Relaxed surfaces of WTeO6 (Imma)

Miller indices refer to the conventional cell with roughly a = 7.1 Å, b = 7.2 Å, c = 10.2 Å. A slab's termination, or an adsorbate's site, needn't be the most stable one. Unless it was free, the lattice is the bulk crystal's, which may come from another functional.

A (011) slab (48 O, 8 Te and 8 W atoms), relaxed in r2SCAN with the first 20 atoms held:
64
Lattice="7.1758 0 0 0.1291 12.3534 0 0 0 26.5487" pbc="T T F"
W 1.82 1.038 11.45
Te 5.408 1.038 11.45
Te 3.646 4.126 11.45
Te 1.884 7.215 11.45
W 5.472 7.215 11.45
Te 0.123 10.303 11.45
O 3.612 0.515 11.82
O 2.282 2.847 11.82
O 0.089 6.692 11.82
O 5.935 9.023 11.82
O 5.043 2.877 11.873
O 1.519 9.053 11.873
O 1.32 0.753 13.259
O 5.838 0.782 13.29
O 3.644 4.627 13.29
O 4.973 6.93 13.259
O 2.315 6.958 13.29
O 0.121 10.804 13.29
W 0 0 14.395
W 3.652 6.177 14.395
O 0.109 8.26 7.053
O 3.687 2.75 7.221
O 3.602 0.123 7.697
W 3.651 1.628 8.506
W 0.103 8.245 8.742
O 1.561 7.442 9.498
O 5.852 7.431 9.479
O 7.274 9.899 9.488
O 2.139 1.347 9.634
O 5.196 1.317 9.598
O 3.66 3.669 9.688
O 2.238 5.432 11.042
O 1.498 11.522 11.048
O 5.879 11.511 11.049
O 5.052 5.467 11.144
O 3.692 7.776 11.082
O 0.032 1.527 11.151
O 1.619 11.341 15.323
O 2.288 5.238 15.389
O 4.973 5.33 15.4
O 0.395 1.433 15.632
O 6.121 11.662 15.561
O 3.514 7.544 15.728
O 5.871 3.034 16.475
O 0.083 5.279 16.716
O 5.15 9.35 16.779
O 3.714 11.754 17.036
W 1.877 4.88 17.12
Te 1.898 11.241 17.132
Te 5.469 4.77 17.177
Te 7.101 1.876 17.425
O 3.661 4.197 17.431
Te 3.922 8.095 17.538
O 2.363 9.481 17.507
W 5.486 11.097 17.567
O 1.344 3.149 17.667
O 0.164 10.686 17.739
O 5.188 6.516 17.836
O 5.79 0.592 17.854
O 1.383 0.587 17.973
O 2.142 6.279 18.105
O 6.241 4.134 18.947
O 6.231 2.733 19.056
O 5.019 10.63 19.137

A (101) slab (48 O, 8 Te and 8 W atoms), relaxed in r2SCAN:
64
Lattice="7.1758 0 0 -0.1035 12.488 0 0 0 26.3905" pbc="T T F"
Te 7.051 2.022 7.532
O 1.837 9.238 8.208
O 6.993 0.41 8.425
O 1.355 2.853 8.375
O 5.656 2.907 8.374
O 3.59 6.738 8.438
O 5.952 8.932 8.707
O 2.114 4.923 9.824
O 6.971 8.669 9.848
O 1.084 11.233 9.849
O 3.533 2.608 9.877
W 1.703 9.512 9.878
O 4.835 4.98 9.973
W 3.317 6.405 10.084
O 5.669 11.173 10.084
Te 1.759 3.13 10.289
W 5.272 3.311 10.326
O 3.464 9.984 10.339
O 2.046 7.663 10.44
W 7.029 0.053 10.462
Te 5.217 9.361 10.469
O 1.29 1.3 10.592
O 5.799 1.351 10.639
O 7.108 3.636 10.565
O 4.702 7.598 10.789
O 1.145 9.582 11.931
O 4.784 3.384 12.093
O 3.397 5.747 12.069
O 2.04 3.325 12.17
O 7.061 11.957 12.19
O 5.567 9.606 12.288
Te 3.404 4.288 13.178
Te 0.016 10.254 13.213
O 5.028 4.935 14.103
O 3.535 2.584 14.201
O 1.38 11.217 14.221
O 0.023 8.795 14.322
O 5.811 11.158 14.297
O 2.275 4.96 14.46
O 5.894 6.944 15.601
O 4.9 0.703 15.751
O 2.234 0.754 15.798
O 3.488 10.906 15.825
W 3.67 2.001 15.928
Te 5.379 5.18 15.922
O 1.374 6.879 15.951
O 7.132 4.558 16.052
W 5.324 11.231 16.065
Te 1.66 11.412 16.101
O 4.927 3.369 16.307
W 0.103 8.136 16.307
O 5.761 9.562 16.417
O 2.335 3.309 16.541
W 1.717 5.029 16.513
O 3.625 5.873 16.543
O 7.063 11.934 16.514
O 1.306 9.618 16.567
O 4.643 5.61 17.684
O 3.706 1.644 17.966
O 7.005 7.804 17.952
O 4.94 11.635 18.017
O 2.065 11.689 18.016
O 1.583 5.303 18.182
Te 3.648 0.032 18.858

A (011) slab (48 O, 8 Te and 8 W atoms), relaxed in r2SCAN with the first 26 atoms held:
64
Lattice="7.1758 0 0 -0.1291 12.3534 0 0 0 25.1318" pbc="T T F"
O 5.773 0.8 11.028
O 2.12 6.977 11.028
O 1.358 0.77 11.081
O 3.551 4.616 11.081
O 4.881 6.947 11.081
O -0.101 10.793 11.081
Te -0.006 2.05 11.45
Te 1.755 5.139 11.45
W 5.343 5.139 11.45
Te 3.517 8.227 11.45
W 1.691 11.315 11.45
Te 5.279 11.315 11.45
O 5.805 3.33 11.82
O -0.041 5.661 11.82
O 2.153 9.507 11.82
O 3.483 11.838 11.82
O 1.39 3.3 11.873
O 4.914 9.477 11.873
O -0.008 1.549 13.29
O 2.186 5.395 13.29
O 4.844 5.424 13.259
O 3.515 7.726 13.29
O 1.191 11.6 13.259
O 5.709 11.572 13.29
W 0 0 14.395
W 3.523 6.177 14.395
O 6.507 2.618 7.245
O 0.373 4.997 7.176
O 2.848 8.794 7.247
O 3.9 11.17 7.175
O 5.434 3.293 7.569
O 1.778 9.474 7.572
W 7.074 4.127 8.56
W 3.421 10.302 8.559
O 0.056 2.479 9.607
O 1.308 4.862 9.618
O 5.79 4.985 9.589
O 3.58 8.655 9.607
O 4.831 11.038 9.619
O 2.139 11.16 9.591
O 3.209 4.462 15.213
O 6.805 10.802 15.439
O 5.917 0.906 15.516
O 1.369 0.63 15.634
O 5.035 6.499 15.561
O 2.529 6.992 15.74
O 0.486 8.433 16.181
O 4.065 2.463 16.44
O 5.013 8.976 16.738
Te 2.912 3.901 16.967
O 1.355 5.111 16.989
W 1.063 6.971 17.107
W 5.052 1.015 17.176
Te 6.776 10.037 17.218
Te 4.728 7.213 17.313
O 1.381 10.949 17.425
Te 1.519 0.518 17.565
O 1.732 2.648 17.622
O 5.677 11.693 17.586
O 3.387 0.359 17.85
O 6.504 6.726 17.864
O 3.999 4.887 18.017
O 5.934 1.909 18.319
O 1.925 7.572 18.443

A (112) slab (36 O, 6 Te and 6 W atoms), relaxed in r2SCAN with the first 22 atoms held:
48
Lattice="7.1758 0 0 -0.1163 10.1384 0 0 0 25.5059" pbc="T T F"
O 5.856 1.273 10.916
O 1.338 1.278 10.958
O 2.133 3.806 11.021
O 4.894 3.813 10.961
W 0 0 11.403
Te 3.53 5.069 11.403
O 2.166 6.326 11.845
O 4.926 6.332 11.785
O 5.722 8.86 11.848
O 1.204 8.865 11.89
O 7.168 0.62 13.202
O 3.531 4.408 13.191
O 7.087 6.943 13.194
W 1.704 7.583 13.197
Te 5.291 7.583 13.197
O 3.496 8.223 13.199
O 2.203 6.301 14.503
O 4.861 6.306 14.545
O 1.241 8.841 14.548
O 5.656 8.834 14.609
W 3.523 5.028 14.991
Te 7.053 10.097 14.991
O 3.564 5.956 6.646
O 5.408 8.747 7.501
Te 6.752 9.904 7.751
W 3.588 4.982 8.034
O 5.014 3.906 8.122
O 1.344 1.378 8.217
O 2.093 3.963 8.159
O 5.762 1.328 8.258
O 3.572 2.068 9.539
Te 1.713 2.542 9.572
W 5.393 2.502 9.641
O 3.555 5.916 9.613
O 7.026 9.507 9.647
O 7.109 3.274 9.666
O 2.271 3.497 15.117
O 5.037 3.805 15.29
O 1.501 0.89 15.685
O 5.917 0.736 16.111
O 3.779 1.704 16.408
O 0.064 2.958 16.489
W 5.42 2.638 16.604
Te 1.981 2.495 16.669
O 3.332 5.272 16.697
O 6.961 7.782 16.982
O 0.068 8.965 16.965
O 5.095 3.267 18.154

A (121) slab (48 O, 8 Te and 8 W atoms), relaxed in r2SCAN with the first 24 atoms held:
64
Lattice="7.1758 0 0 -3.5106 11.8448 0 0 0 27.0103" pbc="T T F"
O 5.785 4.117 11.604
O 1.37 4.169 11.573
O 3.625 5.653 11.571
O 0.008 1.894 11.963
W 0 0 12.152
Te -1.755 5.922 12.152
W 1.833 5.922 12.152
O 3.657 9.951 12.34
O 0.041 6.192 12.732
O -2.12 7.728 12.699
O 2.295 7.675 12.73
O 1.32 0.089 13.512
O 5.838 0.129 13.499
Te 3.659 8.602 13.687
O 4.99 5.23 13.875
O 2.332 5.271 13.862
O -2.153 9.529 14.644
O 0.101 11.012 14.642
O 2.262 9.476 14.675
O 3.66 7.253 15.034
W 3.652 5.359 15.222
W -1.691 11.282 15.222
Te 1.897 11.282 15.222
O 3.644 3.466 15.411
O 4.976 0.993 7.27
O -1.157 6.357 7.691
Te 0.267 9.424 7.858
O -1.122 11.105 8.014
O 1.183 7.634 8.098
O 0.115 0.32 8.534
O 1.555 10.516 8.74
W 5.416 0.592 8.855
W -0.142 6.627 9.027
Te 1.866 0.5 9.28
O 0.104 4.678 9.263
O -0.681 8.649 9.271
O 5.89 2.333 9.575
O 1.501 2.354 9.618
O 3.677 0.893 9.689
O -1.408 6.626 10.451
O 1.358 6.576 10.55
Te 0.018 3.288 10.565
O 2.509 11.736 10.822
O -1.97 11.611 10.954
O 3.716 11.556 15.831
O 5.099 1.175 15.876
O 2.394 1.094 15.957
O 5.159 5.614 16.485
O 2.417 5.538 16.738
Te 3.761 2.141 16.853
O -1.41 10.492 17.103
O 1.8 10.584 17.222
O 1.137 9.319 17.504
O 5.158 2.98 17.716
O 0.204 4.309 17.796
O 2.324 2.87 17.917
W 5.633 5.002 18.094
O 3.704 0.695 18.211
W -0.024 10.701 18.208
Te 2.024 4.691 18.395
O 3.903 4.937 18.858
O -1.044 6.372 18.967
O -0.417 10.28 19.796
O 1.501 5.238 19.996
